Relaxed structures from a DFT study of As substituting for Si at the (111) twin boundary in MnP-type NiSi

They can include metastable forms and reference structures, such as a clean host or a free molecule. Learned potentials proposed many of the starting structures, and made any amorphous part.

A slab (AsNi120Si119), relaxed in r2SCAN with the first 42 atoms held:
240
Lattice="10.3848 6.2326 0 -7.9396 6.2326 0 0 0 37.08" pbc="T T F"
Si -6.46 6.604 17.323
Si -0.352 6.603 17.323
Si 5.756 6.603 17.323
Ni -4.723 5.061 17.432
Ni 1.385 5.062 17.432
Ni 7.494 5.061 17.432
Si -2.501 4.282 17.643
Si 3.607 4.282 17.643
Si 1.776 10.515 17.643
Ni 2.162 2.571 17.686
Si -0.055 3.265 17.675
Ni 0.33 8.804 17.686
Ni 6.438 8.804 17.686
Si -1.886 9.498 17.675
Si 4.222 9.498 17.675
Si -4.05 7.264 17.844
Si 2.059 7.263 17.844
Si 8.167 7.263 17.844
Ni 0.085 1.333 18.978
Ni -0.811 5.036 18.977
Ni 5.298 5.035 18.977
Ni -1.746 7.565 18.978
Ni 4.362 7.565 18.978
Ni 3.466 11.268 18.977
Si -4.04 7.27 20.108
Si 2.068 7.269 20.108
Si 8.176 7.269 20.108
Ni 2.168 2.575 20.275
Si -0.048 3.268 20.272
Si -2.494 4.283 20.309
Si 3.614 4.283 20.309
Ni 0.337 8.808 20.275
Ni 6.445 8.808 20.275
Si -1.879 9.5 20.272
Si 4.229 9.5 20.272
Si 1.783 10.516 20.309
Ni -4.713 5.064 20.511
Ni 1.395 5.064 20.511
Ni 7.504 5.064 20.511
Si -6.449 6.605 20.629
Si -0.341 6.605 20.629
Si 5.767 6.605 20.629
Ni -0.961 1 6.498
Ni -2.792 7.233 6.498
Ni 3.316 7.233 6.498
Ni -1.703 4.9 6.86
Ni 4.406 4.899 6.86
Ni 2.574 11.133 6.86
Si -5.632 5.254 7.185
Si 0.476 5.255 7.185
Si 6.585 5.255 7.184
Si 0.715 1.933 7.529
Si -1.793 2.803 7.473
Si 4.315 2.803 7.473
Si -1.116 8.166 7.529
Si 4.992 8.166 7.529
Si 2.484 9.036 7.473
Ni 2.155 3.65 7.609
Ni -3.953 3.65 7.61
Ni 0.324 9.883 7.609
Ni -5.076 7.37 7.869
Ni 1.033 7.37 7.869
Ni 7.141 7.37 7.869
Si -3.357 5.818 8.052
Si 2.751 5.818 8.052
Si 8.859 5.818 8.052
Ni -7.154 6.217 8.806
Ni -1.046 6.218 8.806
Ni 5.062 6.218 8.806
Ni -0.141 3.713 8.914
Ni 5.967 3.713 8.914
Ni 4.136 9.946 8.914
Si -4.02 4.028 9.793
Si 2.088 4.028 9.793
Si 0.257 10.26 9.793
Ni -2.258 2.537 9.916
Ni 3.85 2.537 9.916
Ni 2.019 8.77 9.916
Si 0.001 1.758 10.109
Si -5.479 6.99 10.11
Si 0.629 6.99 10.11
Si 6.737 6.99 10.11
Si -1.831 7.991 10.109
Si 4.278 7.991 10.109
Ni -3.239 6.221 10.315
Ni 2.869 6.22 10.315
Ni 8.977 6.22 10.315
Si -1.516 4.673 10.481
Si 4.592 4.673 10.481
Si 2.761 10.906 10.481
Ni -5.393 4.996 11.281
Ni 0.715 4.996 11.281
Ni 6.823 4.996 11.281
Ni 1.69 2.501 11.529
Ni -0.141 8.734 11.529
Ni 5.967 8.734 11.529
Si -2.161 2.815 12.206
Si 3.948 2.815 12.207
Si 2.116 9.048 12.207
Ni -0.445 1.293 12.439
Ni -2.277 7.526 12.439
Ni 3.831 7.526 12.439
Si -3.676 5.759 12.604
Si 2.432 5.759 12.604
Si 8.54 5.759 12.604
Si -6.137 6.749 12.669
Si -0.029 6.749 12.669
Si 6.079 6.748 12.669
Ni -1.428 4.984 12.791
Ni 4.68 4.984 12.79
Ni 2.848 11.217 12.791
Si 0.28 3.453 13.023
Si -1.551 9.686 13.023
Si 4.557 9.686 13.023
Ni -3.561 3.759 13.736
Ni 2.547 3.759 13.736
Ni 0.716 9.992 13.736
Ni -4.411 7.508 13.99
Ni 1.698 7.508 13.99
Ni 7.806 7.508 13.989
Si -0.323 1.558 14.73
Si -2.154 7.79 14.73
Si 3.953 7.79 14.73
Ni -6.545 6.265 14.98
Ni -0.437 6.265 14.98
Ni 5.672 6.265 14.98
Si -1.845 4.519 15.084
Si 4.263 4.519 15.084
Si 2.431 10.751 15.085
Si -4.31 5.504 15.171
Si 1.798 5.504 15.171
Si 7.906 5.504 15.171
Ni 0.403 3.722 15.307
Ni -1.428 9.955 15.307
Ni 4.68 9.955 15.307
Si 2.115 2.201 15.48
Si 0.284 8.434 15.48
Si 6.392 8.434 15.48
Ni -1.718 2.548 16.219
Ni -3.549 8.78 16.219
Ni 2.559 8.78 16.22
Ni -2.574 6.267 16.495
Ni 3.534 6.267 16.495
Ni 9.643 6.267 16.495
Ni -2.559 6.27 21.45
Ni 3.547 6.269 21.451
Ni 9.657 6.27 21.451
Ni -1.707 2.552 21.733
Ni -3.538 8.783 21.733
Ni 2.569 8.785 21.735
Si 2.128 2.202 22.477
Si 0.297 8.432 22.479
Si 6.402 8.433 22.475
Ni 0.418 3.722 22.638
Ni -1.414 9.954 22.633
Ni 4.694 9.954 22.632
Si -4.3 5.507 22.77
Si 1.808 5.506 22.774
Si 7.917 5.505 22.77
Si -1.832 4.524 22.872
Si 4.275 4.522 22.87
Si 2.446 10.757 22.873
Ni -6.535 6.27 22.981
Ni -0.426 6.266 22.981
Ni 5.68 6.266 22.976
Si -0.311 1.562 23.217
Si -2.141 7.792 23.216
Si 3.964 7.792 23.216
Ni -4.395 7.506 23.956
Ni 1.709 7.503 23.967
Ni 7.82 7.507 23.952
Ni -3.554 3.765 24.209
Ni 2.556 3.762 24.215
Ni 0.727 9.995 24.212
Si 0.299 3.453 24.93
Si -1.535 9.683 24.92
Si 4.57 9.683 24.919
Ni -1.413 4.99 25.177
Ni 4.693 4.99 25.168
Ni 2.862 11.227 25.177
Si -3.657 5.763 25.342
Si 2.445 5.757 25.348
Si 8.558 5.764 25.335
Si -0.006 6.742 25.299
Si 6.106 6.742 25.285
Si -6.111 6.752 25.293
Ni -0.421 1.293 25.508
Ni -2.253 7.524 25.509
Ni 3.855 7.524 25.505
Si -2.143 2.819 25.706
Si 3.962 2.815 25.717
Si 2.136 9.053 25.722
Ni -0.12 8.733 26.432
Ni 5.988 8.728 26.424
Ni 1.702 2.504 26.454
Ni -5.358 4.973 26.653
Ni 0.738 4.975 26.684
Ni 6.857 4.979 26.653
Si -1.502 4.672 27.492
Si 4.614 4.686 27.474
Si 2.785 10.928 27.489
Ni -3.218 6.205 27.631
Ni 2.901 6.217 27.615
Ni 9.007 6.217 27.613
Si -5.483 6.949 27.848
Si -1.797 7.956 27.826
Si 4.315 7.97 27.828
Si 0.039 1.725 27.859
Si 6.742 6.949 27.863
Si 0.64 6.962 27.869
Ni -2.233 2.483 27.956
Ni 3.876 2.501 27.973
Ni 2.042 8.737 27.984
Si -3.956 4.034 28.171
Si 2.172 4.065 28.177
Si 0.332 10.288 28.163
Ni 6.019 3.723 28.929
Ni -0.112 3.7 28.982
Ni 4.163 9.953 28.966
Ni -1.072 6.204 29.244
Ni -7.195 6.22 29.266
Ni 5.039 6.209 29.251
Si -3.208 5.858 30.009
Si 2.89 5.903 30.004
Si 8.978 5.858 29.988
Ni -5.021 7.363 30.038
Ni 1.02 7.36 30.1
Ni 7.152 7.37 30.09
Si 4.378 2.791 30.321
Si -1.848 2.881 30.274
Ni 2.237 3.634 30.338
Si 2.497 9.001 30.35
Ni 0.361 9.845 30.329
Ni -3.973 3.632 30.351
Si -1.211 8.206 30.385
Si 4.879 8.196 30.393
Si 0.607 5.214 30.599
Si 6.702 5.212 30.606
Si -5.525 5.251 30.592
As 0.62 1.976 30.652

A slab (AsNi120Si119), relaxed in r2SCAN with the first 42 atoms held:
240
Lattice="10.3848 6.2326 0 -7.9396 6.2326 0 0 0 37.08" pbc="T T F"
Si -6.46 6.604 17.323
Si -0.352 6.603 17.323
Si 5.756 6.603 17.323
Ni -4.723 5.061 17.432
Ni 1.385 5.062 17.432
Ni 7.494 5.061 17.432
Si -2.501 4.282 17.643
Si 3.607 4.282 17.643
Si 1.776 10.515 17.643
Ni 2.162 2.571 17.686
Si -0.055 3.265 17.675
Ni 0.33 8.804 17.686
Ni 6.438 8.804 17.686
Si -1.886 9.498 17.675
Si 4.222 9.498 17.675
Si -4.05 7.264 17.844
Si 2.059 7.263 17.844
Si 8.167 7.263 17.844
Ni 0.085 1.333 18.978
Ni -0.811 5.036 18.977
Ni 5.298 5.035 18.977
Ni -1.746 7.565 18.978
Ni 4.362 7.565 18.978
Ni 3.466 11.268 18.977
Si -4.04 7.27 20.108
Si 2.068 7.269 20.108
Si 8.176 7.269 20.108
Ni 2.168 2.575 20.275
Si -0.048 3.268 20.272
Si -2.494 4.283 20.309
Si 3.614 4.283 20.309
Ni 0.337 8.808 20.275
Ni 6.445 8.808 20.275
Si -1.879 9.5 20.272
Si 4.229 9.5 20.272
Si 1.783 10.516 20.309
Ni -4.713 5.064 20.511
Ni 1.395 5.064 20.511
Ni 7.504 5.064 20.511
Si -6.449 6.605 20.629
Si -0.341 6.605 20.629
Si 5.767 6.605 20.629
Ni -0.961 1 6.498
Ni -2.793 7.233 6.498
Ni 3.316 7.233 6.498
Ni -1.703 4.9 6.86
Ni 4.405 4.899 6.86
Ni 2.574 11.133 6.86
Si -5.632 5.254 7.185
Si 0.476 5.255 7.185
Si 6.584 5.255 7.185
Si 0.715 1.933 7.529
Si -1.793 2.803 7.473
Si 4.315 2.803 7.473
Si -1.116 8.166 7.529
Si 4.992 8.166 7.529
Si 2.484 9.036 7.473
Ni -3.953 3.65 7.609
Ni 2.155 3.65 7.609
Ni 0.323 9.883 7.609
Ni -5.076 7.37 7.869
Ni 1.032 7.37 7.869
Ni 7.14 7.37 7.869
Si -3.357 5.818 8.052
Si 2.751 5.817 8.052
Si 8.859 5.818 8.052
Ni -7.154 6.217 8.806
Ni -1.046 6.218 8.806
Ni 5.062 6.217 8.806
Ni -0.142 3.713 8.914
Ni 5.967 3.713 8.914
Ni 4.135 9.946 8.914
Si -4.02 4.028 9.793
Si 2.088 4.028 9.793
Si 0.257 10.26 9.793
Ni -2.258 2.537 9.916
Ni 3.85 2.537 9.916
Ni 2.019 8.77 9.916
Si 0.001 1.758 10.109
Si -5.48 6.99 10.11
Si 0.629 6.99 10.11
Si 6.737 6.99 10.11
Si -1.831 7.991 10.109
Si 4.277 7.991 10.109
Ni -3.24 6.22 10.315
Ni 2.868 6.22 10.315
Ni 8.976 6.22 10.315
Si -1.516 4.673 10.481
Si 4.592 4.673 10.481
Si 2.76 10.906 10.481
Ni -5.393 4.996 11.281
Ni 0.715 4.996 11.281
Ni 6.823 4.996 11.281
Ni 1.69 2.501 11.529
Ni -0.142 8.734 11.529
Ni 5.966 8.734 11.529
Si -2.161 2.815 12.207
Si 3.947 2.815 12.206
Si 2.116 9.048 12.206
Ni -0.446 1.293 12.439
Ni -2.277 7.526 12.439
Ni 3.831 7.526 12.439
Si -3.676 5.759 12.604
Si 2.432 5.759 12.604
Si 8.54 5.759 12.603
Si -6.138 6.748 12.669
Si -0.03 6.749 12.669
Si 6.078 6.748 12.669
Ni -1.429 4.984 12.791
Ni 4.679 4.984 12.791
Ni 2.848 11.217 12.79
Si 0.28 3.453 13.023
Si -1.552 9.686 13.023
Si 4.556 9.686 13.023
Ni -3.561 3.759 13.736
Ni 2.547 3.759 13.736
Ni 0.715 9.992 13.736
Ni -4.411 7.508 13.989
Ni 1.697 7.508 13.989
Ni 7.805 7.508 13.989
Si -0.324 1.558 14.73
Si -2.155 7.79 14.73
Si 3.953 7.79 14.73
Ni -6.545 6.265 14.98
Ni -0.437 6.265 14.98
Ni 5.672 6.265 14.98
Si -1.846 4.519 15.084
Si 4.263 4.519 15.084
Si 2.431 10.751 15.084
Si -4.31 5.504 15.171
Si 1.798 5.504 15.171
Si 7.906 5.504 15.171
Ni 0.403 3.722 15.307
Ni -1.428 9.954 15.307
Ni 4.68 9.955 15.307
Si 2.115 2.201 15.48
Si 0.284 8.434 15.479
Si 6.392 8.434 15.48
Ni -1.718 2.548 16.219
Ni -3.549 8.78 16.219
Ni 2.559 8.78 16.22
Ni -2.574 6.267 16.495
Ni 3.534 6.267 16.495
Ni 9.642 6.267 16.494
Ni -2.56 6.27 21.448
Ni 9.657 6.271 21.45
Ni 3.546 6.268 21.454
Ni -1.707 2.55 21.733
Ni -3.542 8.785 21.736
Ni 2.569 8.785 21.734
Si 2.13 2.203 22.481
Si 0.295 8.434 22.474
Si 6.404 8.433 22.477
Ni 0.418 3.72 22.637
Ni -1.416 9.956 22.634
Ni 4.696 9.956 22.632
Si -4.3 5.512 22.773
Si 1.81 5.502 22.777
Si 7.916 5.507 22.772
Si -1.834 4.522 22.863
Si 4.275 4.522 22.877
Si 2.446 10.759 22.868
Ni -6.534 6.27 22.982
Ni -0.427 6.266 22.975
Ni 5.68 6.266 22.979
Si -0.314 1.559 23.218
Si -2.143 7.794 23.21
Si 3.966 7.795 23.216
Ni -4.398 7.51 23.972
Ni 1.711 7.507 23.958
Ni 7.814 7.504 23.963
Ni -3.553 3.764 24.209
Ni 2.564 3.758 24.226
Ni 0.727 9.996 24.205
Si 0.3 3.446 24.925
Si -1.539 9.684 24.922
Si 4.571 9.69 24.919
Ni -1.415 4.986 25.155
Ni 4.688 4.983 25.185
Ni 2.857 11.227 25.169
Si -3.661 5.759 25.341
Si 2.448 5.761 25.339
Si 8.55 5.756 25.344
Si -6.116 6.749 25.301
Si -0.004 6.741 25.285
Si 6.096 6.741 25.292
Ni -0.426 1.288 25.509
Ni -2.249 7.518 25.492
Ni 3.851 7.529 25.506
Si -2.145 2.817 25.716
Si 2.131 9.056 25.718
Si 3.964 2.806 25.767
Ni -0.12 8.734 26.418
Ni 5.982 8.733 26.425
Ni 1.706 2.502 26.451
Ni -5.373 4.985 26.66
Ni 0.735 4.982 26.656
Ni 6.839 4.979 26.668
Si -1.514 4.677 27.459
Si 4.6 4.683 27.497
Si 2.766 10.923 27.477
Ni -3.216 6.22 27.612
Ni 2.889 6.226 27.611
Ni 8.994 6.216 27.62
Si 0.023 1.731 27.834
Si 0.626 6.964 27.848
Si -1.817 7.981 27.8
Si 4.306 7.973 27.827
Si -5.466 6.96 27.879
Si 6.733 6.958 27.864
Ni -2.251 2.503 27.979
Ni 2.03 8.742 27.983
Ni 3.859 2.529 28.054
Si -3.964 4.056 28.164
Si 2.14 4.077 28.176
Si 0.308 10.289 28.174
Ni -0.122 3.725 28.94
Ni 4.162 9.963 28.946
Ni 6.002 3.718 28.973
Ni -1.079 6.197 29.222
Ni 5.023 6.213 29.241
Ni -7.186 6.208 29.255
Si -3.231 5.871 29.976
Si 2.873 5.908 29.988
Si 8.982 5.887 30.002
Ni -5.088 7.354 30.11
Ni 1.032 7.365 30.068
Ni 7.122 7.367 30.09
Si -1.781 2.776 30.341
Ni -3.921 3.622 30.332
Ni 2.153 3.617 30.336
Si -1.171 8.175 30.321
Si 2.504 9.014 30.346
Ni 0.356 9.854 30.34
Si 0.577 1.971 30.39
Si 4.88 8.217 30.389
As 4.324 2.785 30.614
Si -5.523 5.209 30.611
Si 0.582 5.222 30.597
Si 6.693 5.227 30.614

A slab (AsNi120Si119), relaxed in r2SCAN with the first 42 atoms held:
240
Lattice="10.3848 6.2326 0 -7.9396 6.2326 0 0 0 37.08" pbc="T T F"
Si -6.46 6.604 17.323
Si -0.352 6.603 17.323
Si 5.756 6.603 17.323
Ni -4.723 5.061 17.432
Ni 1.385 5.062 17.432
Ni 7.494 5.061 17.432
Si -2.501 4.282 17.643
Si 3.607 4.282 17.643
Si 1.776 10.515 17.643
Ni 2.162 2.571 17.686
Si -0.055 3.265 17.675
Ni 0.33 8.804 17.686
Ni 6.438 8.804 17.686
Si -1.886 9.498 17.675
Si 4.222 9.498 17.675
Si -4.05 7.264 17.844
Si 2.059 7.263 17.844
Si 8.167 7.263 17.844
Ni 0.085 1.333 18.978
Ni -0.811 5.036 18.977
Ni 5.298 5.035 18.977
Ni -1.746 7.565 18.978
Ni 4.362 7.565 18.978
Ni 3.466 11.268 18.977
Si -4.04 7.27 20.108
Si 2.068 7.269 20.108
Si 8.176 7.269 20.108
Ni 2.168 2.575 20.275
Si -0.048 3.268 20.272
Si -2.494 4.283 20.309
Si 3.614 4.283 20.309
Ni 0.337 8.808 20.275
Ni 6.445 8.808 20.275
Si -1.879 9.5 20.272
Si 4.229 9.5 20.272
Si 1.783 10.516 20.309
Ni -4.713 5.064 20.511
Ni 1.395 5.064 20.511
Ni 7.504 5.064 20.511
Si -6.449 6.605 20.629
Si -0.341 6.605 20.629
Si 5.767 6.605 20.629
Ni -0.961 0.999 6.498
Ni -2.792 7.232 6.498
Ni 3.316 7.232 6.498
Ni -1.702 4.898 6.86
Ni 4.406 4.898 6.86
Ni 2.574 11.131 6.861
Si -5.632 5.253 7.185
Si 0.477 5.253 7.185
Si 6.585 5.253 7.185
Si 0.715 1.932 7.529
Si -1.793 2.802 7.473
Si 4.315 2.801 7.473
Si -1.116 8.165 7.529
Si 4.992 8.165 7.529
Si 2.484 9.034 7.473
Ni -3.953 3.649 7.61
Ni 2.155 3.648 7.609
Ni 0.324 9.881 7.61
Ni -5.075 7.369 7.869
Ni 1.033 7.369 7.869
Ni 7.141 7.369 7.869
Si -3.357 5.817 8.052
Si 2.751 5.816 8.051
Si 8.859 5.817 8.052
Ni -7.154 6.216 8.806
Ni -1.046 6.216 8.806
Ni 5.062 6.216 8.805
Ni -0.141 3.712 8.914
Ni 5.967 3.712 8.914
Ni 4.136 9.945 8.914
Si -4.02 4.027 9.793
Si 2.088 4.027 9.793
Si 0.257 10.259 9.793
Ni -2.258 2.536 9.916
Ni 3.85 2.536 9.916
Ni 2.019 8.768 9.916
Si 0.001 1.757 10.109
Si -5.479 6.989 10.11
Si 0.629 6.989 10.11
Si 6.737 6.989 10.11
Si -1.831 7.99 10.109
Si 4.278 7.99 10.109
Ni -3.24 6.219 10.315
Ni 2.869 6.219 10.314
Ni 8.977 6.219 10.315
Si -1.516 4.672 10.481
Si 4.592 4.672 10.481
Si 2.761 10.905 10.481
Ni -5.393 4.995 11.281
Ni 0.715 4.995 11.281
Ni 6.823 4.995 11.281
Ni 1.69 2.5 11.529
Ni -0.142 8.733 11.529
Ni 5.966 8.733 11.529
Si -2.161 2.814 12.207
Si 3.948 2.814 12.206
Si 2.116 9.047 12.207
Ni -0.445 1.292 12.439
Ni -2.277 7.525 12.439
Ni 3.831 7.525 12.439
Si -3.676 5.758 12.604
Si 2.432 5.758 12.603
Si 8.54 5.758 12.604
Si -6.138 6.748 12.669
Si -0.029 6.748 12.669
Si 6.079 6.748 12.669
Ni -1.429 4.983 12.791
Ni 4.679 4.983 12.79
Ni 2.848 11.216 12.791
Si 0.28 3.453 13.023
Si -1.552 9.685 13.023
Si 4.557 9.685 13.023
Ni -3.561 3.758 13.736
Ni 2.547 3.758 13.736
Ni 0.716 9.991 13.736
Ni -4.411 7.507 13.989
Ni 1.697 7.507 13.989
Ni 7.806 7.507 13.99
Si -0.323 1.557 14.73
Si -2.155 7.79 14.73
Si 3.953 7.789 14.73
Ni -6.545 6.264 14.98
Ni -0.436 6.264 14.98
Ni 5.672 6.264 14.98
Si -1.846 4.518 15.084
Si 4.263 4.518 15.084
Si 2.431 10.751 15.085
Si -4.31 5.504 15.171
Si 1.798 5.504 15.171
Si 7.906 5.504 15.171
Ni 0.404 3.722 15.307
Ni -1.428 9.954 15.307
Ni 4.68 9.954 15.306
Si 2.116 2.201 15.479
Si 0.284 8.433 15.48
Si 6.392 8.433 15.48
Ni -1.717 2.547 16.219
Ni -3.549 8.78 16.219
Ni 2.559 8.78 16.219
Ni -2.574 6.267 16.495
Ni 3.534 6.266 16.494
Ni 9.643 6.267 16.495
Ni -2.559 6.27 21.448
Ni 9.657 6.271 21.448
Ni 3.546 6.269 21.456
Ni -1.708 2.552 21.734
Ni -3.539 8.784 21.732
Ni 2.571 8.782 21.735
Si 2.129 2.208 22.479
Si 0.299 8.43 22.477
Si 6.401 8.432 22.476
Ni 0.417 3.724 22.638
Ni -1.412 9.954 22.629
Ni 4.693 9.952 22.637
Si -4.301 5.509 22.772
Si 1.811 5.505 22.78
Si 7.917 5.506 22.769
Si -1.833 4.525 22.869
Si 4.274 4.52 22.874
Si 2.445 10.757 22.865
Ni -6.535 6.269 22.976
Ni -0.425 6.266 22.98
Ni 5.682 6.264 22.976
Si -0.313 1.561 23.214
Si -2.142 7.794 23.213
Si 3.965 7.79 23.226
Ni -4.398 7.513 23.961
Ni 1.715 7.503 23.965
Ni 7.814 7.505 23.958
Ni -3.551 3.762 24.209
Ni 2.554 3.771 24.225
Ni 0.726 9.995 24.204
Si 0.294 3.45 24.926
Si -1.536 9.689 24.916
Si 4.572 9.685 24.926
Ni -1.414 4.989 25.171
Ni 4.693 4.989 25.172
Ni 2.858 11.224 25.16
Si -3.66 5.764 25.331
Si 8.548 5.757 25.335
Si -6.112 6.744 25.288
Si -0.003 6.743 25.291
Si 6.095 6.749 25.291
Si 2.455 5.763 25.382
Ni -0.425 1.285 25.5
Ni -2.254 7.529 25.501
Ni 3.85 7.524 25.525
Si -2.149 2.811 25.718
Si 3.965 2.821 25.73
Si 2.13 9.052 25.72
Ni 1.71 2.499 26.429
Ni -0.125 8.738 26.422
Ni 5.979 8.732 26.443
Ni -5.365 4.987 26.653
Ni 0.74 4.981 26.672
Ni 6.84 4.986 26.665
Si -1.508 4.679 27.47
Si 4.595 4.697 27.489
Si 2.767 10.919 27.458
Ni -3.207 6.224 27.602
Ni 8.996 6.211 27.609
Ni 2.863 6.221 27.703
Si 0.03 1.719 27.816
Si -1.804 7.979 27.824
Si 4.298 7.966 27.846
Si -5.472 6.955 27.865
Si 0.616 6.976 27.85
Si 6.742 6.958 27.869
Ni -2.245 2.501 27.984
Ni 3.862 2.507 27.997
Ni 2.029 8.746 27.989
Si 2.145 4.043 28.185
Si -3.945 4.072 28.161
Si 0.308 10.29 28.164
Ni -0.108 3.706 28.925
Ni 4.189 9.988 28.906
Ni 5.989 3.717 28.976
Ni -7.185 6.198 29.237
Ni -1.07 6.199 29.229
Ni 5.061 6.22 29.245
Si -3.222 5.911 29.988
Si 8.994 5.886 29.995
Ni -5.094 7.342 30.1
Ni 1.044 7.355 30.08
Ni 7.133 7.363 30.104
As 2.914 5.846 30.208
Si -1.751 2.755 30.346
Ni -3.87 3.641 30.327
Ni 2.181 3.566 30.346
Si 2.536 9.041 30.315
Ni 0.386 9.844 30.322
Si 0.604 1.952 30.381
Si 4.355 2.705 30.368
Si -1.179 8.189 30.387
Si 4.919 8.281 30.385
Si -5.505 5.193 30.603
Si 0.518 5.169 30.607
Si 6.725 5.207 30.61
